Relaxed surfaces of V3O5 (P2/c)

Miller indices refer to the conventional cell with roughly a = 9.9 Å, b = 5.0 Å, c = 7.0 Å, beta = 109.5°. A slab's termination, or an adsorbate's site, needn't be the most stable one. Unless it was free, the lattice is the bulk crystal's, which may come from another functional.

A (001) slab with NH3 added as an adsorbate (H3NO80V48, net moment 80 μB), relaxed in r2SCAN+U with the first 34 atoms held:
132
Lattice="9.8623 0 0 0 10.1667 0 0 0 27.7114" pbc="T T F"
O 5.301 8.577 6.187
O 0.368 9.176 6.198
O 1.244 1.725 6.789
O 6.171 5.886 6.825
O 6.504 0.712 6.939
O 1.583 6.893 6.919
V 9.515 7.646 7.135
V 4.589 10.126 7.13
O 2.728 4.317 7.248
O 7.652 3.295 7.259
V 9.343 2.451 7.385
V 4.415 5.161 7.423
O 2.842 9.417 7.436
O 4.231 1.849 7.51
O 9.172 5.76 7.484
V 5.88 7.648 7.478
O 7.756 8.35 7.466
V 0.962 10.141 7.469
V 6.046 2.406 7.864
V 1.121 5.199 7.861
O 9.088 0.698 7.96
O 4.158 6.919 7.988
V 2.476 2.525 8.111
V 7.411 5.079 8.136
V 2.483 7.733 8.204
V 7.434 10.025 8.219
O 0.557 3.39 8.603
O 5.513 4.221 8.633
O 0.583 8.467 8.633
O 5.533 9.293 8.653
O 1.669 0.959 9.27
O 6.572 6.6 9.344
O 6.57 1.521 9.418
O 1.691 6.086 9.395
O 2.721 3.346 10.007
O 7.692 4.327 10.024
O 2.695 8.437 10.054
O 7.663 9.418 10.057
V 0.793 2.51 10.371
V 5.704 5.123 10.403
V 0.769 7.639 10.427
V 5.665 10.15 10.429
O 4.144 0.773 10.708
O 8.975 1.751 10.81
O 4.148 5.822 10.759
O 8.971 6.827 10.788
V 2.241 0.035 10.894
V 7.182 7.625 10.92
V 7.196 2.571 11.012
V 2.29 5.048 11.014
O 5.423 3.371 11.171
O 0.399 4.324 11.195
O 5.401 8.434 11.186
O 0.37 9.44 11.204
V 3.755 2.582 11.53
V 8.732 5.064 11.531
V 8.706 0.007 11.554
V 3.733 7.644 11.56
O 6.698 0.772 11.895
O 1.826 1.734 11.851
O 6.727 5.871 11.865
O 1.81 6.822 11.885
O 7.789 3.601 12.612
O 2.846 4.144 12.64
O 7.769 8.684 12.595
O 2.849 9.228 12.575
O 8.836 0.781 13.342
O 3.892 1.747 13.335
O 8.861 5.851 13.328
O 3.872 6.823 13.366
V 1.965 2.559 13.653
V 6.849 5.088 13.652
V 1.939 7.659 13.686
V 6.828 10.148 13.687
O 0.303 3.342 14.036
O 5.317 4.367 14.012
O 0.271 8.452 14.036
O 5.297 9.411 14.025
V 8.366 7.651 14.198
V 3.412 10.14 14.192
V 8.383 2.538 14.286
V 3.447 5.125 14.319
O 6.586 1.743 14.424
O 6.588 6.83 14.41
O 1.549 0.738 14.46
O 1.54 5.855 14.512
V 9.853 0.036 14.803
V 4.934 2.567 14.805
V 0.027 5.046 14.821
V 4.913 7.596 14.842
O 7.887 4.323 15.126
O 2.997 3.355 15.161
O 2.977 8.443 15.2
O 7.862 9.401 15.185
O 4 1.012 15.819
O 8.991 6.62 15.818
O 8.985 1.506 15.858
O 4.014 6.073 15.939
O 5.094 3.416 16.597
O 0.134 4.21 16.587
O 5.138 8.477 16.628
O 0.163 9.268 16.575
V 3.187 2.677 17.001
V 8.079 4.907 16.968
V 3.22 7.646 17.073
V 8.133 10.147 17.059
O 1.522 1.853 17.227
V 4.582 0.134 17.349
O 6.428 5.812 17.314
V 9.499 7.452 17.377
O 1.413 7.026 17.595
V 1.27 0.088 17.747
O 6.394 0.678 17.691
V 9.649 2.578 17.748
V 4.708 5.063 17.742
O 7.768 3.213 17.795
O 2.827 4.356 17.752
V 6.174 7.533 17.884
O 7.921 8.346 17.954
O 2.959 9.416 17.96
V 6.005 2.576 18.139
V 1.082 5.079 18.213
O 4.104 1.824 18.297
O 9.077 5.903 18.3
O 9.384 0.788 18.366
O 4.37 6.834 18.456
O 0.363 3.482 19.064
O 5.282 4.148 19.062
H 2.79 6.25 19.907
N 1.95 5.703 20.097
H 2.233 4.873 20.607
H 1.338 6.241 20.7

A (001) slab with NH3 added as an adsorbate (H3NO80V48, net moment 80 μB), relaxed in r2SCAN+U with the first 34 atoms held:
132
Lattice="9.8623 0 0 0 10.1667 0 0 0 27.7114" pbc="T T F"
O 5.301 8.577 6.187
O 0.368 9.176 6.198
O 1.244 1.725 6.789
O 6.171 5.886 6.825
O 6.504 0.712 6.939
O 1.583 6.893 6.919
V 9.515 7.646 7.135
V 4.589 10.126 7.13
O 2.728 4.317 7.248
O 7.652 3.295 7.259
V 9.343 2.451 7.385
V 4.415 5.161 7.423
O 2.842 9.417 7.436
O 4.231 1.849 7.51
O 9.172 5.76 7.484
V 5.88 7.648 7.478
O 7.756 8.35 7.466
V 0.962 10.141 7.469
V 6.046 2.406 7.864
V 1.121 5.199 7.861
O 9.088 0.698 7.96
O 4.158 6.919 7.988
V 2.476 2.525 8.111
V 7.411 5.079 8.136
V 2.483 7.733 8.204
V 7.434 10.025 8.219
O 0.557 3.39 8.603
O 5.513 4.221 8.633
O 0.583 8.467 8.633
O 5.533 9.293 8.653
O 1.669 0.959 9.27
O 6.572 6.6 9.344
O 6.57 1.521 9.418
O 1.691 6.086 9.395
O 2.722 3.346 10.008
O 7.692 4.326 10.022
O 2.696 8.433 10.058
O 7.662 9.419 10.056
V 0.795 2.51 10.374
V 5.702 5.122 10.4
V 0.772 7.638 10.43
V 5.664 10.148 10.429
O 4.143 0.771 10.711
O 8.975 1.751 10.806
O 4.148 5.822 10.763
O 8.972 6.825 10.789
V 2.238 0.037 10.885
V 7.184 7.627 10.918
V 7.195 2.569 11.009
V 2.291 5.048 11.015
O 5.421 3.37 11.171
O 0.401 4.324 11.197
O 5.402 8.435 11.189
O 0.369 9.438 11.205
V 3.754 2.58 11.537
V 8.731 5.058 11.526
V 8.706 0.01 11.557
V 3.739 7.638 11.573
O 6.697 0.767 11.894
O 1.827 1.734 11.853
O 6.724 5.878 11.86
O 1.813 6.821 11.895
O 7.785 3.605 12.599
O 2.843 4.148 12.64
O 7.767 8.677 12.598
O 2.847 9.223 12.569
O 8.841 0.785 13.333
O 3.891 1.746 13.35
O 8.855 5.848 13.328
O 3.883 6.835 13.387
V 6.832 5.098 13.64
V 1.959 2.569 13.66
V 1.943 7.664 13.695
V 6.82 10.139 13.685
O 5.31 4.362 14.009
O 0.291 3.356 14.056
O 0.268 8.441 14.062
O 5.295 9.399 14.06
V 8.353 7.642 14.203
V 3.403 10.12 14.162
V 8.378 2.535 14.275
V 3.448 5.129 14.323
O 6.581 1.74 14.415
O 6.565 6.827 14.423
O 1.559 0.742 14.456
O 1.547 5.862 14.523
V 9.859 0.049 14.809
V 4.942 2.578 14.812
V 0.026 5.08 14.813
V 4.906 7.595 14.922
O 7.848 4.303 15.11
O 2.995 3.375 15.151
O 2.984 8.447 15.213
O 7.864 9.408 15.158
O 4.031 0.973 15.821
O 8.979 1.514 15.847
O 8.95 6.57 15.813
O 4.007 6.066 15.952
O 5.085 3.398 16.611
O 0.113 4.245 16.62
O 0.165 9.309 16.572
O 5.082 8.487 16.796
V 8.041 4.88 16.917
V 3.168 2.622 16.98
V 8.086 10.156 17.032
V 3.152 7.638 17.112
V 4.535 0.164 17.315
O 1.486 1.828 17.304
V 9.458 7.535 17.336
O 6.443 5.89 17.377
O 6.35 0.688 17.593
O 1.393 6.934 17.715
V 1.21 0.081 17.831
V 9.622 2.571 17.785
O 7.748 3.222 17.78
O 2.82 4.338 17.812
V 4.647 5.06 17.783
O 7.809 8.378 17.837
O 2.918 9.437 17.933
V 1.124 5.038 18.142
V 6.112 7.466 18.095
V 5.985 2.552 18.154
O 9.295 0.794 18.392
O 4.18 1.716 18.35
O 9.003 5.856 18.437
O 4.25 6.77 18.45
O 0.341 3.507 19.078
O 5.293 4.144 19.058
H 8.487 5.969 19.245
N 6.305 7.705 19.928
H 7.004 8.301 20.349
H 5.596 7.413 20.587

A (001) slab with NH3 added as an adsorbate (H3NO80V48, net moment 80 μB), relaxed in r2SCAN+U with the first 34 atoms held:
132
Lattice="9.8623 0 0 0 10.1667 0 0 0 27.7114" pbc="T T F"
O 5.301 8.577 6.187
O 0.368 9.176 6.198
O 1.244 1.725 6.789
O 6.171 5.886 6.825
O 6.504 0.712 6.939
O 1.583 6.893 6.919
V 9.515 7.646 7.135
V 4.589 10.126 7.13
O 2.728 4.317 7.248
O 7.652 3.295 7.259
V 9.343 2.451 7.385
V 4.415 5.161 7.423
O 2.842 9.417 7.436
O 4.231 1.849 7.51
O 9.172 5.76 7.484
V 5.88 7.648 7.478
O 7.756 8.35 7.466
V 0.962 10.141 7.469
V 6.046 2.406 7.864
V 1.121 5.199 7.861
O 9.088 0.698 7.96
O 4.158 6.919 7.988
V 2.476 2.525 8.111
V 7.411 5.079 8.136
V 2.483 7.733 8.204
V 7.434 10.025 8.219
O 0.557 3.39 8.603
O 5.513 4.221 8.633
O 0.583 8.467 8.633
O 5.533 9.293 8.653
O 1.669 0.959 9.27
O 6.572 6.6 9.344
O 6.57 1.521 9.418
O 1.691 6.086 9.395
O 2.721 3.347 10.004
O 7.691 4.326 10.025
O 2.695 8.436 10.053
O 7.664 9.418 10.057
V 0.792 2.511 10.37
V 5.705 5.122 10.404
V 0.768 7.64 10.427
V 5.666 10.151 10.429
O 4.144 0.771 10.703
O 8.974 1.752 10.809
O 4.149 5.822 10.757
O 8.97 6.824 10.789
V 2.24 0.034 10.893
V 7.182 7.625 10.921
V 7.196 2.57 11.015
V 2.29 5.049 11.012
O 5.423 3.37 11.171
O 0.4 4.324 11.194
O 5.404 8.434 11.186
O 0.368 9.44 11.204
V 3.754 2.58 11.523
V 8.731 5.061 11.529
V 8.706 0.011 11.556
V 3.734 7.644 11.558
O 1.824 1.735 11.848
O 6.698 0.771 11.895
O 6.727 5.869 11.869
O 1.811 6.822 11.883
O 7.79 3.601 12.619
O 2.849 4.143 12.636
O 7.773 8.685 12.598
O 2.85 9.226 12.572
O 8.833 0.788 13.343
O 3.891 1.74 13.324
O 8.861 5.846 13.326
O 3.875 6.822 13.363
V 1.965 2.559 13.65
V 6.862 5.095 13.661
V 1.943 7.66 13.683
V 6.832 10.144 13.689
O 0.301 3.347 14.039
O 5.332 4.359 14.006
O 0.274 8.449 14.043
O 5.298 9.411 14.019
V 8.367 7.648 14.199
V 3.409 10.136 14.192
V 8.379 2.545 14.295
V 3.459 5.118 14.313
O 1.55 0.738 14.45
O 6.592 1.74 14.429
O 6.587 6.836 14.406
O 1.551 5.858 14.507
V 9.856 0.039 14.804
V 4.932 2.559 14.78
V 0.04 5.056 14.811
V 4.91 7.598 14.836
O 3.005 3.355 15.152
O 7.895 4.334 15.166
O 2.978 8.437 15.201
O 7.867 9.405 15.186
O 4.004 1.008 15.814
O 8.979 6.598 15.808
O 8.986 1.513 15.861
O 4.035 6.047 15.939
O 5.114 3.394 16.572
O 0.155 4.225 16.579
O 5.134 8.474 16.612
O 0.178 9.303 16.572
V 3.21 2.664 16.999
V 8.148 4.962 17.009
V 3.209 7.615 17.073
V 8.149 10.162 17.073
O 1.536 1.852 17.206
V 4.573 0.122 17.349
O 6.478 5.791 17.266
V 9.522 7.488 17.347
O 1.472 6.943 17.646
O 6.385 0.683 17.728
V 9.681 2.581 17.728
V 4.732 5.063 17.725
V 1.284 0.092 17.762
O 7.805 3.279 17.755
O 2.86 4.338 17.767
V 6.216 7.54 17.829
O 7.905 8.381 17.959
O 2.965 9.409 17.966
V 6.046 2.572 18.066
V 1.128 5.062 18.225
O 4.112 1.82 18.288
O 9.071 5.803 18.317
O 9.392 0.803 18.375
O 4.432 6.812 18.437
O 5.318 4.103 19.012
O 0.394 3.441 19.063
H 2.829 6.195 19.936
N 1.99 5.648 20.123
H 2.27 4.814 20.628
H 1.384 6.187 20.73

A (001) slab with NH3 added as an adsorbate (H3NO80V48, net moment 80 μB), relaxed in r2SCAN+U with the first 34 atoms held:
132
Lattice="9.8623 0 0 0 10.1667 0 0 0 27.7114" pbc="T T F"
O 5.301 8.577 6.187
O 0.368 9.176 6.198
O 1.244 1.725 6.789
O 6.171 5.886 6.825
O 6.504 0.712 6.939
O 1.583 6.893 6.919
V 9.515 7.646 7.135
V 4.589 10.126 7.13
O 2.728 4.317 7.248
O 7.652 3.295 7.259
V 9.343 2.451 7.385
V 4.415 5.161 7.423
O 2.842 9.417 7.436
O 4.231 1.849 7.51
O 9.172 5.76 7.484
V 5.88 7.648 7.478
O 7.756 8.35 7.466
V 0.962 10.141 7.469
V 6.046 2.406 7.864
V 1.121 5.199 7.861
O 9.088 0.698 7.96
O 4.158 6.919 7.988
V 2.476 2.525 8.111
V 7.411 5.079 8.136
V 2.483 7.733 8.204
V 7.434 10.025 8.219
O 0.557 3.39 8.603
O 5.513 4.221 8.633
O 0.583 8.467 8.633
O 5.533 9.293 8.653
O 1.669 0.959 9.27
O 6.572 6.6 9.344
O 6.57 1.521 9.418
O 1.691 6.086 9.395
O 2.722 3.346 10.007
O 7.692 4.325 10.021
O 2.695 8.438 10.054
O 7.664 9.42 10.057
V 0.796 2.509 10.373
V 5.7 5.123 10.401
V 0.768 7.639 10.426
V 5.666 10.151 10.429
O 4.145 0.772 10.71
O 8.976 1.754 10.81
O 4.147 5.823 10.755
O 8.968 6.824 10.781
V 2.241 0.037 10.895
V 7.181 7.626 10.919
V 7.195 2.57 11.013
V 2.291 5.047 11.015
O 5.423 3.372 11.171
O 0.401 4.325 11.192
O 5.403 8.435 11.187
O 0.371 9.441 11.205
V 3.756 2.581 11.534
V 8.731 5.06 11.518
V 8.708 0.011 11.556
V 3.733 7.644 11.558
O 6.699 0.773 11.895
O 1.829 1.736 11.854
O 6.722 5.87 11.865
O 1.809 6.822 11.883
O 7.787 3.604 12.613
O 2.85 4.143 12.64
O 7.773 8.687 12.592
O 2.852 9.229 12.576
O 8.838 0.784 13.345
O 3.895 1.748 13.342
O 8.862 5.855 13.311
O 3.872 6.818 13.359
V 1.973 2.563 13.662
V 6.851 5.095 13.65
V 1.948 7.664 13.684
V 6.831 10.149 13.686
O 0.296 3.349 14.02
O 5.332 4.358 14.021
O 0.277 8.452 14.038
O 5.299 9.414 14.021
V 8.365 7.651 14.192
V 3.411 10.14 14.196
V 8.379 2.541 14.287
V 3.455 5.115 14.324
O 6.592 1.742 14.428
O 6.585 6.839 14.398
O 1.553 0.744 14.456
O 1.553 5.856 14.503
V 0.004 0.034 14.806
V 4.94 2.566 14.819
V 0.032 5.066 14.774
V 4.901 7.597 14.831
O 7.899 4.332 15.147
O 3.002 3.354 15.17
O 2.976 8.435 15.202
O 7.873 9.403 15.182
O 3.995 1.008 15.831
O 8.989 6.599 15.789
O 9.001 1.517 15.869
O 4.022 6.053 15.931
O 0.166 4.199 16.549
O 5.099 3.371 16.612
O 5.134 8.475 16.603
O 0.182 9.299 16.578
V 3.241 2.623 17.032
V 8.122 4.923 16.983
V 8.132 10.151 17.046
V 3.228 7.604 17.099
O 1.551 1.815 17.248
O 6.465 5.752 17.226
V 4.587 0.116 17.348
V 9.51 7.479 17.346
O 6.397 0.665 17.648
V 9.676 2.544 17.71
O 7.801 3.255 17.741
V 4.74 5.021 17.743
O 1.463 6.92 17.712
V 1.283 0.061 17.795
O 2.862 4.314 17.786
V 6.217 7.508 17.793
O 7.901 8.363 17.953
O 2.97 9.394 17.97
V 1.11 5.029 18.064
V 6.064 2.54 18.239
O 4.143 1.794 18.349
O 9.047 5.779 18.265
O 9.367 0.793 18.403
O 4.459 6.802 18.404
O 0.379 3.485 19.01
O 5.329 4.156 19.075
H 7.795 1.406 19.924
N 6.965 1.961 20.127
H 7.266 2.797 20.617
H 6.37 1.432 20.753
